Relaxed crystal structures

Bi14WO24 (P1), relaxed in r2SCANh:
{"group": "P1", "cell": {"a": 8.771, "b": 8.797, "c": 10.588, "alpha": 114.2, "beta": 114.2, "gamma": 89.87}, "sites": [["Bi", "1a", 0, 0, 0], ["Bi", "1a", 0.0265, 0.4954, 0.339], ["Bi", "1a", 0.0809, 0.943, 0.6539], ["Bi", "1a", 0.1213, 0.4391, 0.0053], ["Bi", "1a", 0.2089, 0.8723, 0.3128], ["Bi", "1a", 0.2805, 0.3512, 0.6577], ["Bi", "1a", 0.3446, 0.7812, 0.0061], ["Bi", "1a", 0.4251, 0.2863, 0.3385], ["Bi", "1a", 0.4878, 0.7445, 0.6543], ["Bi", "1a", 0.621, 0.6929, 0.3423], ["Bi", "1a", 0.6881, 0.155, 0.6591], ["Bi", "1a", 0.777, 0.661, -0.0005], ["Bi", "1a", 0.8258, 0.0882, 0.3364], ["Bi", "1a", 0.9105, 0.5646, 0.6957], ["W", "1a", 0.5397, 0.1948, 0.9693], ["O", "1a", 0.0158, 0.6226, 0.1597], ["O", "1a", 0.0391, 0.0344, 0.4828], ["O", "1a", 0.0664, 0.4044, 0.5125], ["O", "1a", 0.1011, 0.8217, 0.8476], ["O", "1a", 0.1578, 0.5219, 0.8469], ["O", "1a", 0.1789, 0.3427, 0.2455], ["O", "1a", 0.2261, 0.7098, 0.485], ["O", "1a", 0.2541, 0.9785, 0.155], ["O", "1a", 0.312, 0.6803, 0.1617], ["O", "1a", 0.3793, 0.2256, 0.4905], ["O", "1a", 0.4259, 0.3509, 0.0362], ["O", "1a", 0.4344, 0.5928, 0.7518], ["O", "1a", 0.4435, 0.1014, 0.7643], ["O", "1a", 0.5591, 0.8905, 0.4937], ["O", "1a", 0.5508, 0.5498, 0.5], ["O", "1a", 0.5327, 0.0332, 0.0281], ["O", "1a", 0.6713, 0.8489, 0.2461], ["O", "1a", 0.7539, 0.2869, 0.0362], ["O", "1a", 0.7359, 0.2203, 0.5078], ["O", "1a", 0.8011, 0.7626, 0.8473], ["O", "1a", 0.862, 0.4663, 0.8476], ["O", "1a", 0.8856, 0.7303, 0.5076], ["O", "1a", 0.9339, 0.0963, 0.7535], ["O", "1a", 0.9528, 0.9138, 0.153]]}

WAs14O24 (P1), relaxed in r2SCANh:
{"group": "P1", "cell": {"a": 8.744, "b": 8.638, "c": 10.665, "alpha": 113.93, "beta": 111.7, "gamma": 91.47}, "sites": [["As", "1a", 0, 0, 0], ["As", "1a", 0.0697, 0.4643, 0.3315], ["As", "1a", 0.0226, 0.945, 0.5761], ["As", "1a", 0.1406, 0.4765, -0.0005], ["As", "1a", 0.1263, 0.85, 0.2115], ["As", "1a", 0.2407, 0.3397, 0.5868], ["As", "1a", 0.2768, 0.78, -0.0699], ["As", "1a", 0.4143, 0.3224, 0.3653], ["As", "1a", 0.4168, 0.694, 0.614], ["As", "1a", 0.6483, 0.7195, 0.346], ["As", "1a", 0.6995, 0.0904, 0.6175], ["As", "1a", 0.7401, 0.6298, -0.0298], ["As", "1a", 0.774, 0.0666, 0.3354], ["As", "1a", 0.8792, 0.5868, 0.7347], ["W", "1a", 0.4934, 0.2931, 0.9515], ["O", "1a", -0.0475, 0.6642, 0.0983], ["O", "1a", -0.0284, 0.0345, 0.4415], ["O", "1a", 0.0668, 0.3735, 0.4534], ["O", "1a", 0.1656, 0.8435, 0.8054], ["O", "1a", 0.0963, 0.5761, 0.862], ["O", "1a", 0.212, 0.3511, 0.2596], ["O", "1a", 0.217, 0.6623, 0.4679], ["O", "1a", 0.1864, 0.9091, 0.0725], ["O", "1a", 0.256, 0.6689, 0.1549], ["O", "1a", 0.3517, 0.2435, 0.4737], ["O", "1a", 0.3207, 0.4064, -0.037], ["O", "1a", 0.363, 0.5581, 0.6897], ["O", "1a", 0.4326, 0.1353, 0.7708], ["O", "1a", 0.5944, 0.8701, 0.4878], ["O", "1a", 0.508, 0.5418, 0.504], ["O", "1a", 0.5448, 0.196, 0.0693], ["O", "1a", 0.6604, 0.8472, 0.2521], ["O", "1a", 0.6789, 0.4502, -0.0005], ["O", "1a", 0.7067, 0.1659, 0.486], ["O", "1a", 0.8633, 0.7962, 0.8496], ["O", "1a", 0.7722, 0.4888, 0.8049], ["O", "1a", 0.8676, 0.7465, 0.4572], ["O", "1a", 0.9127, 0.0642, 0.6841], ["O", "1a", 0.962, 0.9847, 0.1435]]}

WSb14O24 (P1), relaxed in r2SCANh:
{"group": "P1", "cell": {"a": 8.854, "b": 8.778, "c": 11.022, "alpha": 113.45, "beta": 113.98, "gamma": 87.7}, "sites": [["Sb", "1a", 0, 0, 0], ["Sb", "1a", 0.0334, 0.4869, 0.3445], ["Sb", "1a", 0.0611, 0.9533, 0.623], ["Sb", "1a", 0.1477, 0.4366, -0.0241], ["Sb", "1a", 0.1726, 0.8417, 0.2649], ["Sb", "1a", 0.291, 0.359, 0.633], ["Sb", "1a", 0.3399, 0.8285, 0.0156], ["Sb", "1a", 0.4175, 0.3212, 0.3488], ["Sb", "1a", 0.4399, 0.7287, 0.6221], ["Sb", "1a", 0.6512, 0.7406, 0.3569], ["Sb", "1a", 0.6944, 0.144, 0.6436], ["Sb", "1a", 0.7963, 0.6902, 0.0098], ["Sb", "1a", 0.8191, 0.117, 0.3627], ["Sb", "1a", 0.9257, 0.5945, 0.7408], ["W", "1a", 0.4955, 0.1973, 0.9657], ["O", "1a", -0.0152, 0.6575, 0.1773], ["O", "1a", 0.0193, 0.0441, 0.4764], ["O", "1a", 0.0841, 0.397, 0.4961], ["O", "1a", 0.1008, 0.8128, 0.8711], ["O", "1a", 0.1337, 0.4875, 0.8127], ["O", "1a", 0.1846, 0.3594, 0.2628], ["O", "1a", 0.2043, 0.6909, 0.4745], ["O", "1a", 0.2465, 0.9869, 0.1459], ["O", "1a", 0.244, 0.6777, 0.1109], ["O", "1a", 0.3917, 0.2561, 0.4898], ["O", "1a", 0.3964, 0.386, 0.005], ["O", "1a", 0.4049, 0.5891, 0.713], ["O", "1a", 0.4669, 0.1215, 0.7857], ["O", "1a", 0.5876, 0.9135, 0.4987], ["O", "1a", 0.5126, 0.5587, 0.4854], ["O", "1a", 0.3954, 0.0374, -0.0144], ["O", "1a", 0.6794, 0.8954, 0.2744], ["O", "1a", 0.7088, 0.2394, 0.0752], ["O", "1a", 0.7433, 0.2245, 0.5179], ["O", "1a", 0.8152, 0.7934, 0.8673], ["O", "1a", 0.8933, 0.5218, 0.8842], ["O", "1a", 0.8844, 0.7598, 0.4926], ["O", "1a", 0.9234, 0.0856, 0.7183], ["O", "1a", 0.9654, 0.919, 0.139]]}

WSb14O24 (P1), relaxed in HSEsol:
{"group": "P1", "cell": {"a": 8.702, "b": 8.681, "c": 10.865, "alpha": 113.46, "beta": 114.06, "gamma": 87.91}, "sites": [["Sb", "1a", 0, 0, 0], ["Sb", "1a", 0.0273, 0.4873, 0.3422], ["Sb", "1a", 0.0627, 0.9536, 0.6247], ["Sb", "1a", 0.1462, 0.4345, -0.0235], ["Sb", "1a", 0.1731, 0.8436, 0.2694], ["Sb", "1a", 0.2871, 0.3565, 0.6342], ["Sb", "1a", 0.3427, 0.8231, 0.0165], ["Sb", "1a", 0.4167, 0.3186, 0.3472], ["Sb", "1a", 0.4422, 0.7302, 0.6251], ["Sb", "1a", 0.6458, 0.7364, 0.3569], ["Sb", "1a", 0.6901, 0.1466, 0.6437], ["Sb", "1a", 0.7922, 0.6865, 0.0081], ["Sb", "1a", 0.8163, 0.1149, 0.3584], ["Sb", "1a", 0.9237, 0.5921, 0.7371], ["W", "1a", 0.5016, 0.1963, 0.9656], ["O", "1a", -0.0162, 0.6538, 0.1777], ["O", "1a", 0.019, 0.0403, 0.473], ["O", "1a", 0.0776, 0.3944, 0.4949], ["O", "1a", 0.1009, 0.8125, 0.8695], ["O", "1a", 0.1368, 0.4881, 0.8136], ["O", "1a", 0.1803, 0.3571, 0.2603], ["O", "1a", 0.2031, 0.6926, 0.4748], ["O", "1a", 0.248, 0.9865, 0.1475], ["O", "1a", 0.2468, 0.6775, 0.1142], ["O", "1a", 0.3907, 0.2533, 0.4898], ["O", "1a", 0.4011, 0.3848, 0.0072], ["O", "1a", 0.4046, 0.588, 0.7153], ["O", "1a", 0.4663, 0.1192, 0.7817], ["O", "1a", 0.5818, 0.9123, 0.4993], ["O", "1a", 0.5145, 0.5589, 0.4859], ["O", "1a", 0.4055, 0.0354, -0.0109], ["O", "1a", 0.6727, 0.8918, 0.2716], ["O", "1a", 0.7196, 0.2396, 0.0724], ["O", "1a", 0.7408, 0.2255, 0.5157], ["O", "1a", 0.8118, 0.7895, 0.8646], ["O", "1a", 0.8918, 0.5171, 0.8822], ["O", "1a", 0.8826, 0.7582, 0.4952], ["O", "1a", 0.9239, 0.0898, 0.7199], ["O", "1a", 0.9621, 0.9176, 0.1394]]}

Bi14MoO24 (P1), relaxed in r2SCANh:
{"group": "P1", "cell": {"a": 8.765, "b": 8.789, "c": 10.575, "alpha": 65.81, "beta": 65.81, "gamma": 89.88}, "sites": [["Bi", "1a", 0, 0, 0], ["Bi", "1a", 0.0269, 0.4951, 0.6608], ["Bi", "1a", 0.1158, 0.9309, 0.3562], ["Bi", "1a", 0.2006, 0.4068, 0.9972], ["Bi", "1a", 0.2495, 0.8348, 0.6604], ["Bi", "1a", 0.3381, 0.34, 0.3208], ["Bi", "1a", 0.4054, 0.8025, 0.0033], ["Bi", "1a", 0.5382, 0.7504, 0.3159], ["Bi", "1a", 0.601, 0.2092, -0.0006], ["Bi", "1a", 0.6814, 0.7133, 0.6672], ["Bi", "1a", 0.7455, 0.1443, 0.3193], ["Bi", "1a", 0.8174, 0.6226, 0.9741], ["Bi", "1a", 0.9044, 0.0563, 0.6664], ["Bi", "1a", 0.9448, 0.5521, 0.3153], ["Mo", "1a", 0.4862, 0.3004, 0.6302], ["O", "1a", 0.0102, 0.8731, 0.8208], ["O", "1a", 0.0737, 0.5817, 0.8141], ["O", "1a", 0.0922, 0.399, 0.415], ["O", "1a", 0.1404, 0.7651, 0.1687], ["O", "1a", 0.1638, 0.0292, 0.5087], ["O", "1a", 0.2257, 0.7328, 0.5082], ["O", "1a", 0.2733, 0.21, 0.6959], ["O", "1a", 0.2902, 0.2748, 0.1692], ["O", "1a", 0.3554, 0.6462, 0.907], ["O", "1a", 0.4754, 0.9453, 0.1612], ["O", "1a", 0.467, 0.6048, 0.1552], ["O", "1a", 0.4937, 0.4607, 0.6891], ["O", "1a", 0.5821, 0.3936, 0.4263], ["O", "1a", 0.591, 0.9028, 0.4135], ["O", "1a", 0.5986, 0.1446, 0.6967], ["O", "1a", 0.647, 0.27, 0.1516], ["O", "1a", 0.7137, 0.8148, 0.8227], ["O", "1a", 0.7724, 0.5164, 0.8161], ["O", "1a", 0.8005, 0.7855, 0.1464], ["O", "1a", 0.8474, 0.1527, 0.9064], ["O", "1a", 0.8681, 0.9731, 0.5078], ["O", "1a", 0.9254, 0.6733, 0.5085], ["O", "1a", 0.9596, 0.0906, 0.1742], ["O", "1a", 0.9872, 0.4609, 0.1437]]}

MoSb14O24 (P1), relaxed in r2SCANh:
{"group": "P1", "cell": {"a": 8.869, "b": 8.777, "c": 11.016, "alpha": 113.43, "beta": 114.04, "gamma": 87.84}, "sites": [["Sb", "1a", 0, 0, 0], ["Sb", "1a", 0.035, 0.4875, 0.3454], ["Sb", "1a", 0.0622, 0.9542, 0.6242], ["Sb", "1a", 0.1494, 0.4376, -0.0232], ["Sb", "1a", 0.1731, 0.8421, 0.2652], ["Sb", "1a", 0.2924, 0.361, 0.6349], ["Sb", "1a", 0.3403, 0.8325, 0.0162], ["Sb", "1a", 0.4184, 0.3225, 0.3504], ["Sb", "1a", 0.4411, 0.7306, 0.6233], ["Sb", "1a", 0.6521, 0.7407, 0.3572], ["Sb", "1a", 0.6963, 0.1439, 0.6448], ["Sb", "1a", 0.7967, 0.6895, 0.0096], ["Sb", "1a", 0.8202, 0.1178, 0.3639], ["Sb", "1a", 0.9258, 0.5944, 0.7407], ["Mo", "1a", 0.4952, 0.2004, 0.9675], ["O", "1a", -0.0146, 0.6573, 0.1775], ["O", "1a", 0.0203, 0.0458, 0.4781], ["O", "1a", 0.0857, 0.3982, 0.4975], ["O", "1a", 0.1005, 0.814, 0.8715], ["O", "1a", 0.1337, 0.4884, 0.8129], ["O", "1a", 0.1859, 0.3605, 0.264], ["O", "1a", 0.2054, 0.692, 0.4754], ["O", "1a", 0.2463, 0.9887, 0.1468], ["O", "1a", 0.2448, 0.6791, 0.1119], ["O", "1a", 0.3929, 0.2582, 0.4919], ["O", "1a", 0.3958, 0.3879, 0.0057], ["O", "1a", 0.4061, 0.5915, 0.7147], ["O", "1a", 0.4685, 0.1254, 0.7898], ["O", "1a", 0.5888, 0.9135, 0.4991], ["O", "1a", 0.5137, 0.5606, 0.4872], ["O", "1a", 0.3933, 0.0408, -0.0136], ["O", "1a", 0.6805, 0.8961, 0.2753], ["O", "1a", 0.7054, 0.2428, 0.0777], ["O", "1a", 0.7446, 0.2251, 0.5192], ["O", "1a", 0.815, 0.7932, 0.8668], ["O", "1a", 0.8929, 0.5216, 0.8837], ["O", "1a", 0.8854, 0.7604, 0.493], ["O", "1a", 0.9248, 0.0859, 0.7194], ["O", "1a", 0.9657, 0.9186, 0.139]]}

Sb2O3 (Fd-3m), relaxed in r2SCANh:
{"group": "Fd-3m", "origin": 1, "cell": {"a": 11.303}, "sites": [["Sb", "32e", 0.887, 0.887, 0.887], ["O", "48f", 0.183, 0, 0]]}
